Relaxed crystal structures

Sr2Ta5O9 (P4/mmm), relaxed in r2SCAN:
{"group": "P4/mmm", "cell": {"a": 4.143, "c": 12.004}, "sites": [["Sr", "2g", 0, 0, 0.1714], ["Ta", "1c", 0.5, 0.5, 0], ["Ta", "2e", 0, 0.5, 0.5], ["Ta", "2h", 0.5, 0.5, 0.3366], ["O", "1b", 0, 0, 0.5], ["O", "2f", 0, 0.5, 0], ["O", "2h", 0.5, 0.5, 0.1617], ["O", "4i", 0, 0.5, 0.321]]}

NaCaTa2O6 (R32), relaxed in r2SCAN:
{"group": "R32", "cell": {"a": 5.551, "c": 13.601}, "sites": [["Na", "3a", 0, 0, 0], ["Ca", "3b", 0, 0, 0.5], ["Ta", "6c", 0, 0, 0.2503], ["O", "9d", 0.5643, 0, 0], ["O", "9e", 0.4288, 0, 0.5]]}

SrTa4O6 (P4/mmm), relaxed in r2SCAN:
{"group": "P4/mmm", "cell": {"a": 4.166, "c": 8.054}, "sites": [["Sr", "1a", 0, 0, 0], ["Ta", "2e", 0, 0.5, 0.5], ["Ta", "2h", 0.5, 0.5, 0.2528], ["O", "1b", 0, 0, 0.5], ["O", "1c", 0.5, 0.5, 0], ["O", "4i", 0, 0.5, 0.2346]]}

KBaTa2O6 (P4/mmm), relaxed in r2SCAN:
{"group": "P4/mmm", "cell": {"a": 4.043, "c": 8.09}, "sites": [["K", "1a", 0, 0, 0], ["Ba", "1b", 0, 0, 0.5], ["Ta", "2h", 0.5, 0.5, 0.244], ["O", "1c", 0.5, 0.5, 0], ["O", "1d", 0.5, 0.5, 0.5], ["O", "4i", 0, 0.5, 0.2521]]}
